Relaxed structures: Fm-3m CaS(100) on R-3m KErS2(0001)

5 cells of CaS(100) on 6 of KErS2(0001), with [011] along [11-20]; the film is strained by +2.9% and −1.0% in the plane and −0.1% along its normal. The learned potential PET-MAD placed the film on the substrate, for up to three pairs of terminations. DFT then relaxed up to 6 Å on each side of the interface, with the rest of the substrate held and the rest of the film rigid, and the same atoms of each slab alone.

The interface (35 Ca, 18 Er, 18 K and 71 S atoms), relaxed in r2SCAN+rVV10:
142
Lattice="-1.9898 3.4464 0 -17.9079 -10.3391 0 0 0 56" pbc="T T F"
K -15.941 -6.907 7.3
K -9.972 -3.461 7.3
K -4.003 -0.015 7.3
S -17.907 -8.04 9.191
S -13.932 -8.043 9.159
S -11.938 -4.593 9.191
S -7.963 -4.596 9.159
S -5.969 -1.147 9.191
S -1.993 -1.15 9.159
Er -15.938 -9.201 10.694
Er -9.968 -5.755 10.694
Er -13.915 -5.739 10.655
Er -7.946 -2.292 10.655
Er -3.999 -2.308 10.694
Er -1.976 1.154 10.655
S -15.905 -6.884 12.182
S -11.953 -6.9 12.184
S -5.983 -3.453 12.184
S -9.936 -3.437 12.182
S -3.967 0.009 12.182
S -0.014 -0.007 12.184
K -17.908 -8.041 14.32
K -13.928 -8.041 14.32
K -11.939 -4.595 14.32
K -7.959 -4.595 14.32
K -5.969 -1.149 14.32
K -1.99 -1.149 14.32
S -15.918 -9.19 16.485
S -13.928 -5.744 16.485
S -9.949 -5.744 16.485
S -7.959 -2.298 16.485
S -3.979 -2.298 16.485
S -1.99 1.149 16.485
Er -15.918 -6.893 17.953
Er -11.939 -6.893 17.953
Er -9.949 -3.446 17.953
Er -5.969 -3.446 17.953
Er -3.979 0 17.953
Er 0 0 17.953
S -17.908 -8.041 19.422
S -13.928 -8.041 19.422
S -11.939 -4.595 19.422
S -7.959 -4.595 19.422
S -5.969 -1.149 19.422
S -1.99 -1.149 19.422
K -15.918 -9.19 21.586
K -13.928 -5.744 21.586
K -9.949 -5.744 21.586
K -7.959 -2.298 21.586
K -3.979 -2.298 21.586
K -1.99 1.149 21.586
S -15.93 -6.895 23.748
S -11.937 -6.888 23.728
S -9.958 -3.448 23.747
S -17.899 -10.329 23.755
S -5.955 -3.434 23.753
S -3.982 0.002 23.77
Er -17.921 -8.043 25.232
Er -13.911 -8.026 25.206
Er -11.973 -4.61 25.21
Er -7.942 -4.581 25.201
Er -5.989 -1.155 25.244
Er -1.964 -1.13 25.221
S -15.921 -9.184 26.696
S -9.977 -5.754 26.67
S -13.927 -5.739 26.671
S -7.959 -2.294 26.68
S -3.985 -2.293 26.708
S -1.966 1.164 26.698
K -15.921 -6.876 28.525
K -9.969 -3.448 28.465
K -3.944 0.035 28.507
S -17.417 -7.628 31.603
Ca -11.126 -6.296 31.629
S -13.903 -5.602 31.638
S -10.285 -3.51 31.612
Ca -0.323 -0.053 31.564
S -3.146 0.613 31.599
Ca -7.455 -4.176 31.704
S -6.695 -1.44 31.671
Ca -14.654 -8.334 31.805
Ca -3.957 -2.159 31.758
Ca -17.471 -7.657 34.45
S -11.087 -6.27 34.448
Ca -10.296 -3.515 34.444
S -0.34 -0.064 34.425
Ca -3.113 0.632 34.44
S -14.672 -8.339 34.514
Ca -13.861 -5.574 34.466
S -7.508 -4.204 34.476
S -3.915 -2.129 34.496
Ca -6.71 -1.446 34.479
Ca -14.668 -8.336 37.294
S -17.454 -7.646 37.294
Ca -11.087 -6.268 37.294
S -13.872 -5.579 37.294
Ca -7.505 -4.2 37.294
S -10.291 -3.511 37.294
Ca -3.924 -2.132 37.294
S -6.709 -1.443 37.294
Ca -0.342 -0.064 37.294
S -3.128 0.625 37.294
S -14.668 -8.336 40.133
Ca -17.454 -7.646 40.133
S -11.087 -6.268 40.133
Ca -13.872 -5.579 40.133
S -7.505 -4.2 40.133
Ca -10.291 -3.511 40.133
S -3.924 -2.132 40.133
Ca -6.709 -1.443 40.133
S -0.342 -0.064 40.133
Ca -3.128 0.625 40.133
Ca -14.668 -8.336 42.971
S -17.454 -7.646 42.971
Ca -11.087 -6.268 42.971
S -13.872 -5.579 42.971
Ca -7.505 -4.2 42.971
S -10.291 -3.511 42.971
Ca -3.924 -2.132 42.971
S -6.709 -1.443 42.971
Ca -0.342 -0.064 42.971
S -3.128 0.625 42.971
S -14.668 -8.337 45.785
Ca -17.45 -7.648 45.82
S -11.086 -6.269 45.785
Ca -13.868 -5.58 45.82
S -7.504 -4.202 45.785
Ca -10.287 -3.512 45.82
S -3.923 -2.134 45.785
Ca -6.705 -1.444 45.82
S -0.341 -0.066 45.785
Ca -3.124 0.624 45.82
Ca -14.663 -8.34 48.566
S -17.449 -7.649 48.649
Ca -11.081 -6.272 48.566
S -13.868 -5.582 48.649
Ca -7.5 -4.204 48.566
S -10.286 -3.514 48.649
Ca -3.918 -2.136 48.566
S -6.705 -1.446 48.649
Ca -0.337 -0.069 48.566
S -3.123 0.622 48.649

The strained slab of Fm-3m CaS(100) alone (35 Ca and 35 S atoms), relaxed in r2SCAN+rVV10:
70
Lattice="-1.9898 3.4464 0 -17.9079 -10.3391 0 0 0 30.24" pbc="T T F"
S -17.456 -7.63 6.604
S -13.875 -5.563 6.603
S -10.294 -3.494 6.605
S -6.712 -1.425 6.604
S -3.128 0.641 6.603
Ca -14.671 -8.321 6.689
Ca -11.089 -6.252 6.689
Ca -7.508 -4.185 6.69
Ca -3.924 -2.117 6.689
Ca -0.343 -0.049 6.689
Ca -17.458 -7.629 9.434
Ca -13.876 -5.561 9.434
Ca -10.295 -3.493 9.434
Ca -6.713 -1.424 9.434
Ca -3.129 0.641 9.434
S -14.674 -8.317 9.467
S -11.092 -6.248 9.466
S -7.51 -4.181 9.466
S -3.928 -2.114 9.467
S -0.348 -0.046 9.467
Ca -14.674 -8.315 12.282
S -17.46 -7.625 12.282
Ca -11.093 -6.247 12.282
S -13.879 -5.558 12.282
Ca -7.511 -4.179 12.282
S -10.297 -3.49 12.282
Ca -3.93 -2.111 12.282
S -6.715 -1.422 12.282
Ca -0.348 -0.043 12.282
S -3.134 0.646 12.282
S -14.674 -8.315 15.121
Ca -17.46 -7.625 15.121
S -11.093 -6.247 15.121
Ca -13.879 -5.558 15.121
S -7.511 -4.179 15.121
Ca -10.297 -3.49 15.121
S -3.93 -2.111 15.121
Ca -6.715 -1.422 15.121
S -0.348 -0.043 15.121
Ca -3.134 0.646 15.121
Ca -14.674 -8.315 17.959
S -17.46 -7.625 17.959
Ca -11.093 -6.247 17.959
S -13.879 -5.558 17.959
Ca -7.511 -4.179 17.959
S -10.297 -3.49 17.959
Ca -3.93 -2.111 17.959
S -6.715 -1.422 17.959
Ca -0.348 -0.043 17.959
S -3.134 0.646 17.959
S -14.674 -8.316 20.773
Ca -17.456 -7.627 20.807
S -11.092 -6.249 20.773
Ca -13.875 -5.559 20.807
S -7.511 -4.181 20.773
Ca -10.293 -3.491 20.807
S -3.929 -2.113 20.773
Ca -6.711 -1.423 20.807
S -0.347 -0.045 20.773
Ca -3.13 0.644 20.807
Ca -14.669 -8.319 23.553
S -17.456 -7.628 23.637
Ca -11.088 -6.251 23.553
S -13.874 -5.561 23.637
Ca -7.506 -4.183 23.553
S -10.292 -3.493 23.637
Ca -3.924 -2.116 23.553
S -6.711 -1.425 23.637
Ca -0.343 -0.048 23.553
S -3.129 0.643 23.637
